Relaxed structures: Pm-3m NbRh3(110) on P-3m1 BaMg2As2(0001)

4 cells of NbRh3(110) on 5 of BaMg2As2(0001), with [001] along [1-100]; the film is strained by +2.3% and +0.2% in the plane and −0.5% along its normal. The learned potential PET-MAD placed the film on the substrate, for up to three pairs of terminations. DFT then relaxed up to 6 Å on each side of the interface, with the rest of the substrate held and the rest of the film rigid, and the same atoms of each slab alone.

The interface (30 As, 15 Ba, 30 Mg, 20 Nb and 60 Rh atoms), relaxed in r2SCAN+rVV10:
155
Lattice="0 7.7389 0 -11.1701 -3.8694 0 0 0 48" pbc="T T F"
Mg -8.941 -2.578 6.727
Mg -6.707 1.292 6.727
Mg -2.239 1.292 6.727
Mg -4.473 5.161 6.727
Mg -0.004 5.161 6.727
As -6.705 -1.29 7.304
As -8.939 2.58 7.304
As -4.471 2.58 7.304
As -0.003 2.58 7.304
As -2.237 6.449 7.304
Ba -11.168 -3.865 9.501
Ba -8.934 0.005 9.501
Ba -4.466 0.005 9.501
Ba -6.7 3.874 9.501
Ba -2.232 3.874 9.501
As -8.936 -2.58 11.607
As -6.702 1.29 11.607
As -2.234 1.29 11.607
As -4.468 5.159 11.607
As 0 5.159 11.607
Mg -6.702 -1.29 12.406
Mg -8.936 2.58 12.406
Mg -4.468 2.58 12.406
Mg 0 2.58 12.406
Mg -2.234 6.449 12.406
Mg -8.936 -2.58 14.303
Mg -6.702 1.29 14.303
Mg -2.234 1.29 14.303
Mg -4.468 5.159 14.303
Mg 0 5.159 14.303
As -6.702 -1.29 15.101
As -8.936 2.58 15.101
As -4.468 2.58 15.101
As 0 2.58 15.101
As -2.234 6.449 15.101
Ba -8.936 0 17.219
Ba -4.468 0 17.219
Ba 0 0 17.219
Ba -6.702 3.869 17.219
Ba -2.234 3.869 17.219
As -8.936 -2.58 19.336
As -6.702 1.29 19.336
As -2.234 1.29 19.336
As -4.468 5.159 19.336
As 0 5.159 19.336
Mg -6.702 -1.29 20.134
Mg -8.936 2.58 20.134
Mg -4.468 2.58 20.134
Mg 0 2.58 20.134
Mg -2.234 6.449 20.134
Mg -8.936 -2.58 22.032
Mg -6.702 1.29 22.032
Mg -2.234 1.29 22.032
Mg -4.468 5.159 22.032
Mg 0 5.159 22.032
As -6.702 -1.29 22.83
As -8.936 2.58 22.83
As -4.468 2.58 22.83
As 0 2.58 22.83
As -2.234 6.449 22.83
Ba -4.495 0.032 24.864
Ba -2.21 3.9 24.863
Ba -8.937 0.018 25.035
Ba -11.147 3.845 24.951
Ba -6.73 3.846 24.952
As -2.235 1.242 26.776
As -4.471 5.114 26.775
As -8.938 -2.625 27.145
As -0.235 5.184 27.238
As -6.465 1.327 27.253
Mg -6.514 -1.284 27.709
Mg -0.194 2.582 27.707
Mg -4.038 2.74 27.909
Mg -2.659 6.601 27.902
Mg -8.942 2.615 27.994
Rh -4.848 0.627 29.218
Rh -1.848 4.491 29.212
Rh -10.285 -3.03 29.313
Rh -10.285 0.733 29.32
Rh -7.591 0.719 29.317
Rh -1.937 0.975 29.257
Rh -7.585 4.694 29.308
Rh -4.764 4.861 29.257
Nb -6.131 2.764 30.501
Nb -0.566 6.639 30.501
Rh -3.288 -1.129 30.626
Rh -3.41 2.741 30.624
Nb -6.175 -1.154 30.682
Rh -8.935 -1.15 30.694
Rh -8.935 2.718 30.691
Nb -0.529 2.712 30.68
Rh -4.742 0.791 31.947
Rh -1.96 4.66 31.945
Rh -10.342 -3.103 31.983
Rh -10.341 0.799 31.982
Rh -7.526 0.806 31.98
Rh -1.962 0.8 31.962
Rh -7.528 4.636 31.979
Rh -4.739 4.667 31.96
Rh -6.137 -1.15 33.326
Nb -8.934 -1.149 33.282
Nb -3.343 -1.139 33.275
Nb -8.935 2.722 33.318
Rh -6.131 2.722 33.286
Nb -3.355 2.731 33.275
Rh -0.563 2.722 33.326
Rh -0.566 6.589 33.285
Rh -10.33 -3.079 34.659
Rh -10.33 0.79 34.659
Rh -7.538 0.79 34.659
Rh -4.745 0.79 34.659
Rh -1.953 0.79 34.659
Rh -7.538 4.66 34.659
Rh -4.745 4.66 34.659
Rh -1.953 4.66 34.659
Rh -8.934 -1.144 36.017
Nb -6.141 -1.145 36.017
Rh -3.349 -1.145 36.017
Rh -8.934 2.725 36.017
Nb -6.141 2.725 36.017
Rh -3.349 2.725 36.017
Nb -0.556 2.725 36.017
Nb -0.556 6.594 36.017
Rh -10.327 -3.08 37.374
Rh -10.327 0.79 37.374
Rh -7.541 0.788 37.374
Rh -4.742 0.79 37.374
Rh -1.956 0.788 37.374
Rh -7.541 4.658 37.374
Rh -4.742 4.659 37.374
Rh -1.956 4.658 37.374
Nb -8.935 -1.145 38.732
Rh -6.141 -1.145 38.727
Nb -3.35 -1.145 38.732
Nb -8.935 2.725 38.732
Rh -6.141 2.724 38.727
Nb -3.35 2.725 38.732
Rh -0.556 2.724 38.727
Rh -0.556 6.593 38.727
Rh -10.354 -3.083 40.155
Rh -10.354 0.787 40.155
Rh -7.515 0.789 40.158
Rh -4.769 0.786 40.155
Rh -1.93 0.789 40.158
Rh -7.515 4.658 40.158
Rh -4.769 4.656 40.155
Rh -1.93 4.658 40.158
Nb -6.14 -1.145 41.217
Nb -6.14 2.724 41.217
Nb -0.554 2.724 41.217
Nb -0.554 6.594 41.217
Rh -8.936 -1.147 41.306
Rh -3.351 -1.147 41.306
Rh -8.936 2.722 41.306
Rh -3.351 2.722 41.306

The strained slab of Pm-3m NbRh3(110) alone (20 Nb and 60 Rh atoms), relaxed in r2SCAN+rVV10:
80
Lattice="0 7.7389 0 -11.1701 -3.8694 0 0 0 25.6" pbc="T T F"
Rh -10.374 -3.078 6.829
Rh -10.374 0.791 6.829
Rh -7.503 0.784 6.829
Rh -4.789 0.791 6.829
Rh -1.917 0.784 6.829
Rh -7.503 4.653 6.829
Rh -4.789 4.66 6.829
Rh -1.917 4.653 6.829
Nb -6.148 -1.148 8.005
Nb -6.147 2.722 8.006
Nb -0.562 2.722 8.005
Nb -0.563 6.591 8.006
Rh -8.938 -1.147 8.117
Rh -3.353 -1.147 8.117
Rh -8.938 2.722 8.117
Rh -3.353 2.722 8.117
Rh -10.329 -3.087 9.441
Rh -10.329 0.783 9.441
Rh -7.547 0.792 9.441
Rh -4.744 0.783 9.441
Rh -1.961 0.793 9.441
Rh -7.547 4.662 9.441
Rh -4.744 4.652 9.441
Rh -1.962 4.662 9.441
Nb -8.939 -1.147 10.76
Rh -6.145 -1.147 10.767
Nb -3.354 -1.147 10.759
Nb -8.939 2.722 10.759
Rh -6.145 2.722 10.767
Nb -3.354 2.722 10.759
Rh -0.56 2.722 10.767
Rh -0.56 6.592 10.767
Rh -10.335 -3.082 12.118
Rh -10.335 0.788 12.118
Rh -7.542 0.788 12.118
Rh -4.75 0.788 12.118
Rh -1.957 0.788 12.118
Rh -7.542 4.657 12.118
Rh -4.75 4.657 12.118
Rh -1.957 4.657 12.118
Rh -8.938 -1.147 13.475
Nb -6.146 -1.147 13.475
Rh -3.353 -1.147 13.475
Rh -8.938 2.722 13.475
Nb -6.146 2.722 13.475
Rh -3.353 2.722 13.475
Nb -0.561 2.722 13.475
Nb -0.561 6.592 13.475
Rh -10.331 -3.082 14.833
Rh -10.331 0.787 14.833
Rh -7.546 0.786 14.833
Rh -4.746 0.787 14.833
Rh -1.961 0.786 14.833
Rh -7.546 4.655 14.833
Rh -4.746 4.657 14.833
Rh -1.961 4.655 14.833
Nb -8.94 -1.147 16.191
Rh -6.146 -1.148 16.186
Nb -3.355 -1.147 16.191
Nb -8.94 2.722 16.191
Rh -6.146 2.721 16.186
Nb -3.355 2.722 16.191
Rh -0.561 2.721 16.186
Rh -0.561 6.591 16.186
Rh -10.358 -3.085 17.613
Rh -10.358 0.784 17.613
Rh -7.519 0.786 17.617
Rh -4.773 0.784 17.613
Rh -1.934 0.786 17.617
Rh -7.519 4.655 17.617
Rh -4.773 4.653 17.613
Rh -1.934 4.655 17.617
Nb -6.144 -1.148 18.675
Nb -6.144 2.721 18.675
Nb -0.559 2.721 18.675
Nb -0.559 6.591 18.675
Rh -8.941 -1.15 18.764
Rh -3.356 -1.15 18.764
Rh -8.941 2.72 18.764
Rh -3.356 2.72 18.764

The interface (30 As, 15 Ba, 30 Mg, 20 Nb and 60 Rh atoms), relaxed in r2SCAN+rVV10:
155
Lattice="0 7.7389 0 -11.1701 -3.8694 0 0 0 50.4" pbc="T T F"
Mg -8.941 -2.578 7.666
Mg -6.707 1.292 7.666
Mg -2.239 1.292 7.666
Mg -4.473 5.161 7.666
Mg -0.004 5.161 7.666
As -6.705 -1.29 8.242
As -8.939 2.58 8.242
As -4.471 2.58 8.242
As -0.003 2.58 8.242
As -2.237 6.449 8.242
Ba -11.168 -3.865 10.44
Ba -8.934 0.005 10.44
Ba -4.466 0.005 10.44
Ba -6.7 3.874 10.44
Ba -2.232 3.874 10.44
As -8.936 -2.58 12.546
As -6.702 1.29 12.546
As -2.234 1.29 12.546
As -4.468 5.159 12.546
As 0 5.159 12.546
Mg -6.702 -1.29 13.344
Mg -8.936 2.58 13.344
Mg -4.468 2.58 13.344
Mg 0 2.58 13.344
Mg -2.234 6.449 13.344
Mg -8.936 -2.58 15.241
Mg -6.702 1.29 15.241
Mg -2.234 1.29 15.241
Mg -4.468 5.159 15.241
Mg 0 5.159 15.241
As -6.702 -1.29 16.04
As -8.936 2.58 16.04
As -4.468 2.58 16.04
As 0 2.58 16.04
As -2.234 6.449 16.04
Ba -8.936 0 18.157
Ba -4.468 0 18.157
Ba 0 0 18.157
Ba -6.702 3.869 18.157
Ba -2.234 3.869 18.157
As -8.936 -2.58 20.274
As -6.702 1.29 20.274
As -2.234 1.29 20.274
As -4.468 5.159 20.274
As 0 5.159 20.274
Mg -6.702 -1.29 21.073
Mg -8.936 2.58 21.073
Mg -4.468 2.58 21.073
Mg 0 2.58 21.073
Mg -2.234 6.449 21.073
Mg -8.936 -2.58 22.97
Mg -6.702 1.29 22.97
Mg -2.234 1.29 22.97
Mg -4.468 5.159 22.97
Mg 0 5.159 22.97
As -6.702 -1.29 23.768
As -8.936 2.58 23.768
As -4.468 2.58 23.768
As 0 2.58 23.768
As -2.234 6.449 23.768
Ba -2.15 3.747 25.701
Ba -6.765 3.818 25.807
Ba -4.487 0.011 25.871
Ba -8.824 0.086 25.994
Ba -0.05 0.083 25.999
As -8.773 -2.414 28.068
As -6.42 1.504 28.072
As -2.223 1.498 28.111
As -0.328 5.302 28.066
As -5.578 5.458 28.183
Mg -2.907 5.439 28.324
Mg -4.349 3.147 29.19
Mg -9.837 3.268 29.312
Rh -7.151 -0.485 29.368
Rh -1.532 -0.466 29.379
Mg -9.87 -0.367 29.354
Mg -4.327 -0.202 29.408
Rh -7.17 3.491 29.359
Rh -1.568 3.47 29.39
Rh -8.696 -2.38 30.691
Rh -8.67 1.482 30.828
Rh -3.011 1.51 30.758
Nb -6.09 1.515 30.872
Nb -0.357 1.475 30.862
Nb -5.905 5.333 30.878
Rh -3.144 5.348 30.865
Nb -0.39 5.357 30.901
Rh -10.137 -0.452 32.111
Rh -7.316 -0.488 32.081
Rh -4.548 -0.426 32.117
Rh -1.74 -0.444 32.085
Rh -10.135 3.422 32.105
Rh -4.54 3.392 32.098
Rh -1.727 3.418 32.093
Rh -7.326 3.461 32.094
Nb -8.769 -2.375 33.45
Nb -8.757 1.483 33.468
Rh -5.967 1.484 33.48
Nb -3.187 1.485 33.464
Rh -0.353 1.49 33.466
Rh -5.941 5.357 33.5
Nb -3.177 5.358 33.492
Rh -0.372 5.36 33.497
Rh -7.362 -0.455 34.825
Rh -10.15 -0.444 34.836
Rh -4.571 -0.437 34.84
Rh -1.771 -0.446 34.829
Rh -10.152 3.428 34.834
Rh -7.363 3.424 34.827
Rh -4.571 3.419 34.832
Rh -1.769 3.411 34.833
Rh -8.769 -2.382 36.19
Rh -8.769 1.488 36.19
Nb -5.976 1.488 36.19
Rh -3.184 1.488 36.19
Nb -0.391 1.488 36.19
Nb -5.976 5.357 36.19
Rh -3.184 5.357 36.19
Nb -0.391 5.357 36.19
Rh -10.171 -0.448 37.53
Rh -7.373 -0.448 37.529
Rh -4.586 -0.448 37.53
Rh -1.788 -0.448 37.529
Rh -10.171 3.422 37.53
Rh -7.373 3.421 37.529
Rh -4.586 3.422 37.53
Rh -1.788 3.421 37.529
Nb -8.772 -2.382 38.914
Nb -8.772 1.488 38.914
Rh -5.969 1.487 38.88
Nb -3.187 1.488 38.914
Rh -0.384 1.487 38.88
Rh -5.969 5.356 38.88
Nb -3.187 5.357 38.914
Rh -0.384 5.357 38.88
Rh -7.369 -0.45 40.218
Rh -1.784 -0.45 40.218
Rh -7.369 3.42 40.218
Rh -1.784 3.42 40.218
Rh -10.135 -0.449 40.254
Rh -4.55 -0.449 40.254
Rh -10.135 3.421 40.254
Rh -4.55 3.42 40.254
Rh -8.722 -2.384 41.524
Rh -8.722 1.485 41.524
Nb -5.917 1.489 41.528
Rh -3.137 1.485 41.524
Nb -0.332 1.489 41.528
Nb -5.917 5.359 41.528
Rh -3.137 5.355 41.524
Nb -0.332 5.359 41.528
Rh -6.943 -0.443 42.765
Rh -1.358 -0.443 42.765
Rh -6.943 3.426 42.765
Rh -1.358 3.426 42.765

The strained slab of Pm-3m NbRh3(110) alone (20 Nb and 60 Rh atoms), relaxed in r2SCAN+rVV10:
80
Lattice="0 7.7389 0 -11.1701 -3.8694 0 0 0 26.88" pbc="T T F"
Rh -6.981 -0.444 6.847
Rh -1.394 -0.444 6.848
Rh -6.984 3.426 6.847
Rh -1.401 3.426 6.847
Rh -8.728 -2.377 8.104
Rh -8.728 1.492 8.104
Nb -5.913 1.477 8.082
Rh -3.143 1.492 8.104
Nb -0.327 1.478 8.082
Nb -5.912 5.345 8.082
Nb -0.327 5.343 8.082
Rh -3.143 5.362 8.104
Rh -10.133 -0.444 9.371
Rh -7.371 -0.442 9.405
Rh -4.549 -0.444 9.37
Rh -1.786 -0.442 9.405
Rh -10.134 3.425 9.37
Rh -7.371 3.427 9.405
Rh -4.548 3.425 9.37
Rh -1.786 3.427 9.405
Nb -8.76 -2.383 10.715
Nb -8.76 1.488 10.715
Rh -5.956 1.488 10.734
Nb -3.175 1.487 10.715
Rh -0.371 1.488 10.734
Rh -5.956 5.357 10.734
Nb -3.175 5.357 10.715
Rh -0.371 5.357 10.734
Rh -10.177 -0.449 12.095
Rh -7.373 -0.446 12.099
Rh -4.592 -0.449 12.095
Rh -1.788 -0.446 12.099
Rh -10.177 3.42 12.095
Rh -7.373 3.424 12.099
Rh -4.592 3.42 12.095
Rh -1.788 3.424 12.099
Rh -8.773 -2.382 13.443
Rh -8.773 1.488 13.443
Nb -5.981 1.488 13.443
Rh -3.188 1.488 13.443
Nb -0.396 1.488 13.443
Nb -5.981 5.357 13.443
Rh -3.188 5.357 13.443
Nb -0.396 5.357 13.443
Rh -10.176 -0.447 14.783
Rh -7.377 -0.448 14.782
Rh -4.591 -0.447 14.783
Rh -1.792 -0.448 14.782
Rh -10.176 3.422 14.783
Rh -7.377 3.421 14.782
Rh -4.591 3.422 14.783
Rh -1.792 3.421 14.782
Rh -5.974 1.487 16.133
Rh -0.389 1.487 16.133
Rh -5.974 5.357 16.133
Rh -0.389 5.357 16.133
Nb -8.777 -2.382 16.168
Nb -8.777 1.488 16.168
Nb -3.192 1.488 16.168
Nb -3.192 5.357 16.168
Rh -10.139 -0.449 17.507
Rh -7.374 -0.45 17.472
Rh -4.554 -0.449 17.507
Rh -1.789 -0.45 17.472
Rh -10.139 3.421 17.507
Rh -7.374 3.42 17.472
Rh -4.554 3.421 17.507
Rh -1.789 3.42 17.472
Rh -8.726 -2.384 18.777
Rh -8.726 1.485 18.777
Nb -5.921 1.489 18.781
Rh -3.141 1.485 18.777
Nb -0.336 1.489 18.781
Nb -5.921 5.359 18.781
Rh -3.141 5.355 18.777
Nb -0.336 5.359 18.781
Rh -6.947 -0.443 20.018
Rh -1.362 -0.443 20.018
Rh -6.947 3.427 20.018
Rh -1.362 3.427 20.018

The interface (30 As, 15 Ba, 30 Mg, 20 Nb and 60 Rh atoms), relaxed in r2SCAN+rVV10:
155
Lattice="0 7.7389 0 -11.1701 -3.8694 0 0 0 48" pbc="T T F"
Mg -8.941 -2.578 6.642
Mg -6.707 1.292 6.642
Mg -2.239 1.292 6.642
Mg -4.473 5.161 6.642
Mg -0.004 5.161 6.642
As -6.705 -1.29 7.219
As -8.939 2.58 7.219
As -4.471 2.58 7.219
As -0.003 2.58 7.219
As -2.237 6.449 7.219
Ba -11.168 -3.865 9.416
Ba -8.934 0.005 9.416
Ba -4.466 0.005 9.416
Ba -6.7 3.874 9.416
Ba -2.232 3.874 9.416
As -8.936 -2.58 11.522
As -6.702 1.29 11.522
As -2.234 1.29 11.522
As -4.468 5.159 11.522
As 0 5.159 11.522
Mg -6.702 -1.29 12.321
Mg -8.936 2.58 12.321
Mg -4.468 2.58 12.321
Mg 0 2.58 12.321
Mg -2.234 6.449 12.321
Mg -8.936 -2.58 14.218
Mg -6.702 1.29 14.218
Mg -2.234 1.29 14.218
Mg -4.468 5.159 14.218
Mg 0 5.159 14.218
As -6.702 -1.29 15.016
As -8.936 2.58 15.016
As -4.468 2.58 15.016
As 0 2.58 15.016
As -2.234 6.449 15.016
Ba -8.936 0 17.134
Ba -4.468 0 17.134
Ba 0 0 17.134
Ba -6.702 3.869 17.134
Ba -2.234 3.869 17.134
As -8.936 -2.58 19.251
As -6.702 1.29 19.251
As -2.234 1.29 19.251
As -4.468 5.159 19.251
As 0 5.159 19.251
Mg -6.702 -1.29 20.049
Mg -8.936 2.58 20.049
Mg -4.468 2.58 20.049
Mg 0 2.58 20.049
Mg -2.234 6.449 20.049
Mg -8.936 -2.58 21.947
Mg -6.702 1.29 21.947
Mg -2.234 1.29 21.947
Mg -4.468 5.159 21.947
Mg 0 5.159 21.947
As -6.702 -1.29 22.745
As -8.936 2.58 22.745
As -4.468 2.58 22.745
As 0 2.58 22.745
As -2.234 6.449 22.745
Ba -11.169 -3.828 24.743
Ba -8.891 -0.023 24.822
Ba -2.277 3.849 24.822
Ba -4.478 -0.013 24.913
Ba -6.689 3.855 24.918
As -11.168 1.206 26.559
As -8.911 -2.549 26.948
As -2.259 1.321 26.945
As -6.931 1.295 27.177
As -4.23 5.165 27.177
Mg -9.517 2.716 27.748
Mg -6.52 -1.252 27.82
Mg -4.644 2.621 27.827
Mg -1.637 6.591 27.752
Mg -0.001 2.697 27.869
Rh -11.15 0.93 29.337
Rh -5.579 0.775 29.412
Rh -5.574 4.651 29.407
Rh -11.154 -3.146 29.531
Nb -8.322 0.775 29.538
Nb -2.767 0.911 29.504
Nb -2.829 4.646 29.538
Nb -8.375 4.777 29.503
Rh -9.768 -1.09 30.631
Rh -9.63 2.743 30.607
Rh -1.374 2.782 30.623
Rh -1.512 6.613 30.604
Rh -6.993 -1.133 30.665
Rh -4.212 -1.082 30.678
Rh -4.149 2.737 30.663
Rh -6.928 2.789 30.682
Nb -11.153 0.854 32.004
Nb -11.155 -3.067 32.079
Rh -8.341 0.818 32.089
Nb -5.569 0.832 32.085
Rh -2.769 0.818 32.109
Rh -8.375 4.686 32.108
Nb -5.567 4.703 32.082
Rh -2.79 4.689 32.087
Rh -9.761 -1.112 33.408
Rh -6.969 -1.116 33.429
Rh -4.171 -1.115 33.424
Rh -9.766 2.747 33.407
Rh -6.967 2.754 33.423
Rh -4.171 2.753 33.428
Rh -1.378 2.755 33.408
Rh -1.376 6.617 33.408
Rh -11.154 -3.048 34.778
Rh -11.154 0.821 34.778
Nb -8.361 0.821 34.778
Rh -5.569 0.821 34.778
Nb -2.776 0.821 34.778
Nb -8.361 4.691 34.778
Rh -5.569 4.691 34.778
Nb -2.776 4.691 34.778
Rh -9.757 -1.113 36.136
Rh -6.965 -1.113 36.136
Rh -4.172 -1.113 36.136
Rh -9.757 2.756 36.136
Rh -6.965 2.756 36.136
Rh -4.172 2.756 36.136
Rh -1.38 2.756 36.136
Rh -1.38 6.625 36.136
Nb -11.155 -3.047 37.501
Nb -11.155 0.823 37.501
Rh -8.361 0.822 37.464
Nb -5.57 0.823 37.501
Rh -2.776 0.822 37.464
Rh -8.361 4.691 37.464
Nb -5.57 4.692 37.501
Rh -2.776 4.691 37.464
Rh -9.758 -1.114 38.819
Rh -6.962 -1.112 38.819
Rh -4.173 -1.114 38.819
Rh -9.758 2.756 38.819
Rh -6.962 2.757 38.819
Rh -4.173 2.756 38.819
Rh -1.377 2.757 38.819
Rh -1.377 6.627 38.819
Rh -11.153 -3.049 40.142
Rh -11.153 0.821 40.142
Rh -5.568 0.821 40.142
Rh -5.568 4.69 40.142
Nb -8.359 0.823 40.243
Nb -2.774 0.823 40.243
Nb -8.359 4.692 40.243
Nb -2.774 4.692 40.243
Rh -9.712 -1.113 41.418
Rh -7 -1.116 41.419
Rh -4.127 -1.113 41.418
Rh -9.712 2.757 41.418
Rh -7 2.754 41.419
Rh -4.127 2.757 41.418
Rh -1.415 2.754 41.419
Rh -1.415 6.623 41.419

The strained slab of Pm-3m NbRh3(110) alone (20 Nb and 60 Rh atoms), relaxed in r2SCAN+rVV10:
80
Lattice="0 7.7389 0 -11.1701 -3.8694 0 0 0 25.6" pbc="T T F"
Rh -11.149 -3.067 6.832
Rh -11.152 0.803 6.832
Rh -5.565 0.803 6.833
Rh -5.566 4.672 6.832
Nb -8.361 0.803 6.922
Nb -2.778 0.803 6.922
Nb -8.361 4.673 6.923
Nb -2.776 4.672 6.922
Rh -9.737 -1.131 7.961
Rh -6.984 -1.132 7.958
Rh -4.152 -1.132 7.961
Rh -9.738 2.737 7.961
Rh -6.984 2.737 7.958
Rh -4.152 2.738 7.961
Rh -1.399 2.737 7.958
Rh -1.399 6.608 7.957
Nb -11.153 -3.066 9.409
Nb -11.153 0.803 9.409
Rh -8.361 0.803 9.399
Nb -5.568 0.803 9.409
Rh -2.777 0.803 9.399
Rh -8.362 4.672 9.399
Nb -5.568 4.673 9.409
Rh -2.776 4.672 9.399
Rh -9.753 -1.128 10.763
Rh -6.968 -1.136 10.763
Rh -4.168 -1.128 10.763
Rh -9.753 2.742 10.763
Rh -6.968 2.734 10.763
Rh -4.168 2.742 10.763
Rh -1.383 2.734 10.763
Rh -1.383 6.604 10.763
Rh -11.153 -3.066 12.125
Rh -11.153 0.803 12.125
Nb -8.361 0.803 12.125
Rh -5.568 0.803 12.125
Nb -2.775 0.803 12.125
Nb -8.361 4.673 12.125
Rh -5.568 4.673 12.125
Nb -2.775 4.673 12.125
Rh -9.757 -1.131 13.483
Rh -6.964 -1.131 13.483
Rh -4.172 -1.131 13.483
Rh -9.757 2.738 13.483
Rh -6.964 2.738 13.483
Rh -4.172 2.738 13.483
Rh -1.379 2.738 13.483
Rh -1.379 6.607 13.483
Nb -11.154 -3.065 14.847
Nb -11.154 0.805 14.847
Rh -8.36 0.804 14.811
Nb -5.569 0.805 14.847
Rh -2.775 0.804 14.811
Rh -8.36 4.673 14.811
Nb -5.569 4.674 14.847
Rh -2.775 4.673 14.811
Rh -9.757 -1.132 16.166
Rh -6.961 -1.13 16.166
Rh -4.172 -1.132 16.166
Rh -9.757 2.738 16.166
Rh -6.961 2.739 16.166
Rh -4.172 2.738 16.166
Rh -1.377 2.739 16.166
Rh -1.377 6.609 16.166
Rh -11.153 -3.067 17.489
Rh -11.153 0.803 17.489
Rh -5.568 0.803 17.489
Rh -5.568 4.672 17.489
Nb -8.358 0.805 17.59
Nb -2.773 0.805 17.59
Nb -8.358 4.674 17.59
Nb -2.773 4.674 17.59
Rh -9.712 -1.131 18.764
Rh -7 -1.134 18.765
Rh -4.127 -1.131 18.764
Rh -9.712 2.739 18.764
Rh -7 2.736 18.765
Rh -4.127 2.739 18.764
Rh -1.415 2.736 18.765
Rh -1.415 6.605 18.765
